Relaxed structures: amorphous Sn43In31Zn15Si11 oxide

A learned potential made each cell by melting and quenching, and DFT then relaxed it at 0 K.

A cell of the glass, with its volume free (In12O64Si4Sn16Zn6), relaxed in r2SCAN+rVV10:
102
Lattice="10.9086 0 0 0 10.9086 0 0 0 10.9086" pbc="T T T"
Sn 5.08 7.677 0.137
O 7.001 8.33 0.141
O 8.078 5.223 0.322
Sn 3.15 10.268 0.259
O 4.415 1.233 0.402
In 10.124 4.588 0.628
O 9.586 8.171 0.575
O 3.622 6.294 0.742
O 10.174 0.249 0.825
In 6.459 1.66 0.798
O 1.517 8.952 0.802
O 0.887 6.047 0.918
O 3.218 3.641 1.018
O 6.067 6.327 1.446
Sn 8.03 7.066 1.353
O 4.359 9.132 1.452
O 7.378 10.747 1.523
O 2.111 0.616 1.611
O 0.18 3.065 1.676
O 8.069 2.527 1.82
Sn 4.585 5.092 2.127
Sn 3.546 2.009 2.271
O 9.49 5.886 2.31
Sn 8.909 0.727 2.43
O 5.325 3.254 2.474
In 0.645 10.1 2.482
In 1.575 6.511 2.852
O 9.523 9.723 3.076
O 4.719 0.67 3.154
O 2.989 5.099 3.334
O 7.636 7.642 3.383
In 4.145 9.567 3.452
O 10.591 1.043 3.591
O 0.468 8.08 3.644
In 7.144 3.12 3.692
Sn 0.392 2.946 3.764
O 7.601 5.154 3.842
Si 9.423 5.179 3.819
O 2.332 2.4 3.885
O 5.274 6.133 3.868
O 3.046 7.853 3.93
O 9.317 3.557 3.997
O 0.325 5.031 3.98
O 7.906 1.117 4.143
O 2.014 10.286 4.247
Si 6.784 6.499 4.258
Sn 9.462 8.25 4.406
O 5.742 9.479 4.691
Zn 3.68 6.07 4.925
In 6.022 0.614 4.992
O 9.413 6.308 5.006
Zn 2.369 0.984 5.321
O 5.846 2.791 5.29
Sn 1.753 8.611 5.409
In 9.437 0.951 5.669
O 0.014 2.456 5.83
O 6.767 6.866 5.839
O 8.496 9.22 5.85
O 4.184 0.791 5.961
Zn 0.247 5.841 6.074
O 2.277 6.746 6.079
O 10.881 7.944 6.182
Zn 6.621 8.821 6.234
O 7.587 1.027 6.624
O 10.683 10.522 6.644
Sn 4.37 2.627 6.709
O 4.46 4.7 6.725
O 1.573 4.634 6.99
O 2.474 9.586 7.014
O 2.317 2.002 7.212
O 9.99 4.687 7.459
Sn 9.66 8.918 7.542
In 6.097 5.941 7.561
Sn 0.566 3.12 7.71
O 4.434 7.169 7.665
O 5.823 9.79 7.668
Sn 2.954 5.818 7.805
O 8.712 7.097 7.865
Zn 4.077 9.084 7.907
In 1.243 0.008 8.089
Sn 6.83 0.458 8.309
O 5.301 1.946 8.352
Si 9.203 5.683 8.459
O 7.727 4.837 8.719
O 8.389 9.919 8.689
O 10.791 1.582 8.781
O 0.166 9.013 9.011
O 3.443 4.339 9.201
O 1.892 6.578 9.408
O 5.882 6.135 9.72
O 10.081 5.99 9.803
O 2.14 0.49 9.873
Zn 4.372 2.731 9.908
O 4.031 8.968 9.86
O 7.476 0.982 10.049
O 0.764 3.716 10.061
Si 6.866 4.898 10.196
Sn 0.423 7.68 10.481
O 6.057 3.597 10.619
Sn 2.282 4.98 10.7
In 8.465 9.973 10.767
In 0.618 1.666 10.895

A cell of the glass, with its volume free (In12O63Si4Sn16Zn5), relaxed in r2SCAN+rVV10:
100
Lattice="10.7968 0 0 0 10.7968 0 0 0 10.7968" pbc="T T T"
In 9.493 5.486 0.058
In 1.901 5.623 0.054
O 7.602 6.382 0.094
Si 10.417 8.352 0.275
Si 9.33 1.307 0.391
O 2.291 1.492 0.462
O 0.748 9.463 0.521
O 3.21 3.928 0.721
O 6.92 3.909 0.698
Sn 3.996 7.787 0.762
O 0.382 4.499 1.029
Sn 4.058 0.132 1.227
In 6.322 2.087 1.23
O 8.992 10.645 1.154
O 6.103 10.692 1.167
O 4.943 6.311 1.615
O 2.317 6.982 1.636
O 9.747 7.93 1.659
O 9.589 2.161 1.796
Sn 6.727 5.562 1.826
O 8.865 5.261 2.215
Sn 2.724 2.646 2.301
O 4.249 9.074 2.337
O 4.637 1.826 2.503
O 2.55 0.485 2.613
Sn 10.375 3.965 2.746
O 7.247 7.251 2.917
Sn 8.686 0.57 2.98
O 7.14 1.768 3.224
Sn 9.224 7.099 3.331
O 1.03 2.725 3.47
O 3.181 4.298 3.479
O 6.373 4.532 3.485
In 2.454 6.484 3.625
O 0.165 5.856 3.702
O 7.633 9.831 3.685
In 5.847 8.495 3.786
In 2.817 9.909 4.059
O 9.399 3.213 4.388
O 1.649 8.304 4.391
O 9.659 0.292 4.637
Sn 5.688 1.231 4.557
O 9.562 8.539 4.699
O 4.828 10.211 4.707
Sn 7.676 4.141 4.848
O 4.445 7.113 4.772
O 8.802 5.964 5.039
In 0.108 1.82 5.328
O 3.861 1.974 5.262
Si 8.351 9.666 5.282
Sn 2.976 3.836 5.403
O 1.939 5.545 5.523
O 1.57 0.078 5.604
O 6.337 2.782 5.619
O 7.089 8.519 5.698
Sn 10.775 5.818 5.839
O 7.226 0.219 5.852
In 0.53 9.103 6.072
Si 4.211 6.762 6.369
Zn 7.569 6.799 6.419
O 1.617 2.807 6.451
O 4.278 5.046 6.473
O 7.125 4.934 6.598
O 9.231 9.757 6.811
O 10.195 4.354 6.923
O 2.926 7.585 6.875
In 2.913 1 6.964
O 10.777 7.37 7.045
Zn 5.96 9.481 7.022
O 10.091 1.692 7.321
Sn 5.719 3.755 7.359
O 5.406 7.287 7.413
In 8.279 0.797 7.624
O 4.316 10.372 7.739
O 4.149 2.637 8.013
O 6.87 2.303 8.222
Zn 9.482 8.256 8.22
Sn 0.156 3.197 8.344
O 8.01 7.058 8.258
O 1.332 9.653 8.366
In 3.163 8.647 8.588
O 1.901 1.519 8.742
O 6.953 10.301 8.664
Zn 5.503 0.878 8.85
O 5.855 4.766 9.106
O 1.708 4.159 9.222
Sn 6.379 6.665 9.266
O 9.451 3.866 9.564
Zn 7.537 3.479 9.679
Sn 3.153 2.789 9.839
O 3.3 6.945 9.856
Sn 1.341 0.025 10.036
O 9.256 8.93 10.026
O 10.48 1.214 10.087
O 0.131 6.949 10.328
O 5.689 8.263 10.284
O 4.755 1.6 10.486
O 7.895 1.594 10.522
In 7.342 9.643 10.649
O 3.303 9.729 10.567

A cell of the glass, with its volume free (In10O61Si4Sn16Zn6), relaxed in r2SCAN+rVV10:
97
Lattice="10.7425 0 0 0 10.7425 0 0 0 10.7425" pbc="T T T"
O 8.67 7.681 0.07
In 2.918 7.858 0.114
O 0.882 8.558 0.068
O 6.196 9.85 0.292
O 4.024 1.768 0.376
O 9.027 2.564 0.476
Si 10.567 2.889 0.869
Sn 9.537 6.019 0.919
O 2.375 4.528 1.037
In 8.195 9.574 0.973
O 4.827 6.998 1.129
In 4.336 10.657 1.157
Sn 4.155 3.527 1.455
O 10.468 4.351 1.57
In 7.275 2.454 1.705
O 5.957 4.389 1.768
O 0.526 1.906 1.946
O 2.376 7.486 2.086
Sn 0.804 8.809 2.126
Sn 6.381 6.338 2.177
O 2.358 10.172 2.162
O 7.535 0.404 2.257
O 10.702 6.871 2.419
O 9.712 9.364 2.443
O 8.271 5.955 2.541
O 7.205 8.35 2.678
O 5.183 2.051 2.782
In 1.384 5.245 2.795
Zn 3.974 7.725 3.091
O 4.726 9.769 3.079
O 3.344 4.172 3.201
Zn 9.036 7.611 3.458
Si 0.712 2.12 3.574
O 7.476 2.949 3.711
Sn 6.651 10.081 3.689
O 5.277 6.475 3.912
O 2.164 1.503 4.029
O 0.486 3.688 3.957
Sn 2.914 10.265 4.135
Si 6.036 2.323 4.186
O 10.175 1.446 4.35
O 2.171 6.228 4.498
O 1.037 9.383 4.458
Zn 9.257 3.238 4.643
Sn 3.958 5.106 4.797
O 6.324 0.902 4.902
O 3.408 8.361 5.027
O 5.221 3.33 5.228
O 9.857 7.622 5.29
O 6.91 8.954 5.332
O 8.411 4.725 5.447
Zn 0.007 0.132 5.637
Sn 1.339 7.686 5.667
O 3.79 0.126 5.779
O 2.59 3.989 5.846
In 3.233 2.059 6.029
In 5.236 7.848 6.142
O 4.803 5.797 6.464
Sn 8.485 8.464 6.533
In 6.713 4.79 6.582
O 1.38 1.049 6.674
Zn 9.712 5.387 6.657
O 0.033 3.543 6.802
O 0.883 5.971 6.791
Si 1.394 4.419 6.864
O 9.275 10.336 6.853
O 7.229 6.909 6.973
O 1.315 8.781 7.376
O 4.397 8.926 7.685
In 2.789 10.36 7.787
O 3.59 1.64 8.099
O 6.359 3.491 8.174
O 8.551 5.046 8.194
O 9.595 7.752 8.166
O 7.373 9.138 8.232
In 0.476 1.973 8.333
O 2.054 3.965 8.272
Sn 8.064 0.305 8.425
O 9 2.068 8.406
O 6.074 0.568 8.626
O 1.106 0.085 9.113
Sn 7.969 6.811 9.092
Sn 0.027 9.15 9.106
Sn 5.58 9.255 9.237
Sn 5.024 2.312 9.281
O 6.028 7.207 9.411
Sn 8.015 3.522 9.467
O 2.973 6.384 9.493
O 9.214 10.293 9.913
Sn 1.713 4.881 9.964
Zn 4.851 5.857 9.979
O 4.364 4.056 10.147
O 0.041 5.912 10.078
O 3.716 9.622 10.125
O 0.629 2.993 10.197
O 6.676 2.377 10.479
O 7.894 5.219 10.606

A cell of the glass, with its volume free (In12O63Si4Sn16Zn5), relaxed in r2SCAN+rVV10:
100
Lattice="10.9673 0 0 0 10.9673 0 0 0 10.9673" pbc="T T T"
Si 0.647 4.191 0.036
Sn 6.634 2.611 0.09
O 5.776 10.381 0.124
O 2.145 3.547 0.16
O 6.322 7.604 0.348
Sn 10.154 1.135 0.357
O 8.936 7.866 0.482
Sn 7.525 9.393 0.511
O 10.538 3.188 0.706
In 2.277 10.008 0.673
O 0.671 5.688 0.77
Sn 7.758 6.207 0.906
O 9.265 10.401 0.91
O 8.361 1.939 1.084
O 7.14 4.243 1.163
Sn 3.246 2.493 1.484
Sn 4.782 7.083 1.674
O 5.829 1.724 1.822
O 3.196 0.574 1.913
O 1.09 8.9 1.964
O 3.929 8.886 2.023
O 9.19 5.428 2.09
In 5.123 10.658 2.129
O 0.165 0.843 2.184
Sn 8.841 3.504 2.269
O 6.868 9.521 2.39
Zn 10.778 6.46 2.47
In 10.27 9.77 2.635
O 3.181 6.43 2.722
O 6.349 6.391 2.701
O 4.252 3.621 2.869
O 1.766 2.812 2.979
O 9.72 7.875 3.197
Zn 2.36 8.173 3.216
Si 0.455 1.889 3.441
Sn 5.808 2.532 3.65
O 10.177 2.915 3.605
In 2.606 4.714 3.739
O 7.575 3.371 3.89
O 0.708 5.552 4.032
O 5.763 0.474 4.144
Zn 7.362 10.143 4.109
O 9.169 10.709 4.205
Zn 6.279 6.684 4.598
O 0.687 1.002 4.784
O 7.219 8.376 5.088
O 2.432 8.528 5.106
In 9.16 7.744 5.171
O 9.424 5.692 5.311
O 5.189 2.672 5.541
Si 0.049 5.396 5.532
O 4.549 6.838 5.498
O 10.788 8.965 5.536
Zn 8.196 4.108 5.579
O 2.854 4.559 5.741
Si 3.805 8.199 5.913
O 4.86 9.42 5.918
Sn 10.278 10.949 5.889
In 4.873 0.63 6.05
O 6.665 5.285 6.068
O 0.201 3.993 6.344
In 4.755 4.628 6.417
O 0.722 6.46 6.572
O 9.312 1.484 6.849
Sn 1.092 8.392 6.946
In 6.752 8.902 7.081
O 8.86 9.896 7.074
O 6.418 0.039 7.419
O 3.073 8.072 7.437
O 0.939 10.413 7.381
O 8.455 3.994 7.509
In 1.917 4.247 7.609
O 7.999 7.259 7.574
O 3.757 0.534 7.749
In 10.178 3.039 8.071
O 3.879 3.546 8.051
O 1.203 2.312 8.216
Sn 7.289 5.419 8.247
Sn 8.24 0.444 8.322
O 5.274 6.034 8.321
Sn 1.928 0.585 8.731
O 5.347 8.912 8.745
O 0.145 7.982 8.777
O 2.698 5.796 8.969
Sn 4.084 7.445 9.202
Sn 5.141 10.905 9.241
In 9.106 7.885 9.272
O 0.31 4.54 9.426
O 6.675 1.319 9.512
O 9.455 1.57 9.483
O 6.362 4.049 9.524
O 8.008 9.696 9.497
Sn 4.368 4.469 9.717
O 8.358 5.921 9.887
O 3.336 0.139 10.14
In 1.204 6.804 10.088
O 2.646 8.31 10.321
O 0.813 0.23 10.463
O 4.561 2.869 10.933
O 4.275 6.101 10.924

A cell of the glass, with its volume free (In12O64Si4Sn16Zn6), relaxed in r2SCAN+rVV10:
102
Lattice="11.0225 0 0 0 11.0225 0 0 0 11.0225" pbc="T T T"
O 9.653 1.37 0.085
Sn 5.438 7.854 0.181
O 1.025 9.362 0.207
O 3.626 0.126 0.262
O 1.198 1.045 0.281
In 8.64 8.26 0.3
O 8.205 5.025 0.499
Sn 9.138 3.232 0.63
O 2.141 5.688 0.551
O 5.372 2.968 0.68
Sn 10.576 10.732 0.706
O 3.668 8.27 0.851
O 10.257 7.239 1.067
In 1.387 3.721 1.276
O 6.805 8.851 1.341
O 6.404 0.489 1.425
O 5.449 6.191 1.506
Sn 2.374 0.403 1.901
O 8.861 10.18 1.94
In 3.335 6.474 2.11
Si 7.229 10.285 2.082
O 8.092 2.484 2.227
O 10.523 3.207 2.203
O 2.449 2.317 2.441
Zn 6.21 2.603 2.471
O 0.469 10.957 2.534
In 0.386 7.015 2.682
O 1.536 5.141 2.937
O 2.206 7.87 3.172
Zn 6.088 6.171 3.373
O 3.194 10.647 3.507
O 6.706 10.217 3.638
O 5.039 1.8 3.677
O 6.68 4.384 3.651
Sn 9.36 2.513 3.751
O 10.168 5.736 4.03
O 10.636 8.352 4.06
Zn 3.267 2.372 4.191
O 4.195 6.142 4.153
O 7.364 7.242 4.388
In 10.789 10.33 4.433
Sn 4.858 0.048 4.556
O 9.273 0.681 4.644
Sn 0.75 4.636 4.713
O 7.573 2.435 4.993
Sn 9.303 7.215 5.033
In 3.115 7.95 5.021
O 4.828 9.079 5.05
O 10.568 3.169 5.15
Si 6.762 3.866 5.169
O 2.453 3.679 5.272
Sn 6.8 8.927 5.367
O 5.205 3.74 5.735
O 8.786 9.135 5.68
O 1.726 6.121 5.814
O 3.779 1.153 5.971
Sn 3.672 5.122 5.952
O 6.328 10.848 6.108
O 0.796 10.976 6.081
Sn 8.058 0.873 6.31
O 7.625 4.686 6.264
O 2.232 8.789 6.694
O 4.281 6.771 6.817
O 9.951 6.904 6.858
Sn 4.562 2.393 7.298
O 6.878 8.248 7.342
Si 1.32 10.04 7.264
O 6.503 2.163 7.53
In 0.922 7.104 7.547
O 9.063 1.975 7.622
O 8.248 10.536 7.846
O 3.687 4.173 7.85
In 9.144 8.663 7.937
Sn 7.903 3.591 8.001
O 0.153 9.145 7.981
In 5.718 6.792 8.29
Zn 6.185 9.885 8.321
O 9.656 4.46 8.503
O 0.628 2.439 8.621
O 1.098 5.071 8.574
O 2.101 10.759 8.574
O 6.92 5.115 8.876
O 4.109 1.574 9.098
Si 0.052 3.892 9.06
O 2.036 7.309 9.359
O 4.833 8.757 9.369
In 8.484 0.793 9.495
O 9.724 7.379 9.524
Sn 2.12 1.565 9.608
O 6.485 0.112 9.722
Sn 2.799 5.247 9.692
Zn 8.73 5.797 9.765
O 7.779 2.815 10.014
O 4.656 5.944 9.997
In 2.848 9.238 10.112
O 7.068 7.355 10.185
O 9.35 9.939 10.288
O 2.583 3.357 10.493
Zn 0.426 7.568 10.561
O 10.853 3.982 10.699
Sn 5.312 1.16 10.855
In 6.216 4.697 10.922

A cell of the glass, with its volume free (In12O64Si4Sn16Zn6), relaxed in r2SCAN+rVV10:
102
Lattice="10.9226 0 0 0 10.9226 0 0 0 10.9226" pbc="T T T"
O 1.102 5.451 0.436
O 4.061 5.921 0.389
O 10.006 10.085 0.433
O 10.705 2.415 0.626
In 2.672 7.635 0.563
Si 3.091 10.61 0.619
In 6.199 1.179 0.757
O 3.131 3.49 0.916
O 7.708 3.669 1.177
O 4.589 10.768 1.218
Zn 1.583 2.261 1.266
Si 3.814 4.807 1.588
O 9.72 5.689 1.667
O 6.996 7.5 1.709
O 7.278 10.602 1.741
O 1.047 7.686 1.81
Sn 5.857 9.113 1.851
O 2.166 10.06 1.852
In 9.64 3.495 2.001
O 4.005 8.122 2.099
In 10.913 9.42 2.229
Sn 0.714 5.836 2.447
O 5.092 4.682 2.536
O 5.697 1.911 2.708
O 2.686 5.312 2.7
Zn 8.451 6.86 2.661
O 10.299 0.316 2.951
O 2.13 1.745 3.032
Sn 6.667 3.648 3.009
Zn 8.424 0.32 3.12
O 0.383 3.979 3.174
O 8.46 2.534 3.452
O 9.6 8.174 3.498
O 7.67 5.354 3.697
Sn 3.192 9.15 3.664
O 5.26 9.651 3.737
In 2.287 3.474 4.034
O 1.135 9.377 4.248
In 0.895 0.68 4.317
In 5.405 0.748 4.398
O 0.797 6.453 4.414
O 3.296 10.875 4.796
O 7.464 0.369 4.865
O 6.416 3.088 5.046
O 3.496 7.633 5.021
Sn 10.618 8.071 5.234
Sn 8.346 2.272 5.476
O 3.343 4.46 5.464
O 10.282 1.502 5.573
Sn 7.639 5.9 5.575
O 6.778 7.902 5.621
O 1.954 2.004 5.844
Sn 2.149 6.076 5.891
O 9.574 9.574 6.115
Zn 7.593 9.65 6.052
O 8.632 4.161 6.225
O 9.311 6.734 6.262
Sn 4.983 7.481 6.404
O 4.981 1.346 6.51
O 5.891 5.608 6.461
In 5.078 3.635 6.646
Sn 3.113 0.445 6.747
O 0.813 4.579 6.684
O 0.998 7.563 6.716
O 1.253 10.472 7.146
Sn 10.234 0.232 7.187
O 8.382 1.213 7.219
O 3.473 6.506 7.324
O 3.734 9.54 7.545
Sn 1.359 2.893 7.616
In 9.866 5.13 7.601
O 6.58 10.084 7.766
O 6.601 3.1 8.129
In 1.865 8.651 8.232
Sn 6.69 1.119 8.262
O 2.853 1.735 8.262
O 10.786 1.811 8.412
O 4.19 4.141 8.523
O 5.365 7.644 8.451
O 9.609 10.257 8.93
O 0.072 6.064 9.041
Sn 5.095 9.557 9.125
Sn 4.52 5.938 9.232
O 1.724 3.954 9.316
O 5.179 0.629 9.545
O 8.962 4.535 9.488
O 2.514 6.68 9.534
Si 1.364 5.46 9.787
O 0.642 8.649 9.849
O 6.434 5.675 9.888
In 3.687 2.596 9.969
Sn 7.194 3.785 10.035
Si 10.026 9.09 10.045
O 7.793 1.583 10.072
O 9.033 7.808 10.205
In 9.839 1.105 10.283
O 3.242 9.414 10.334
Zn 9.733 5.976 10.634
Zn 7.159 7.321 10.673
O 6.026 8.9 10.717
O 5.539 2.969 10.833
O 2.481 1.027 10.903
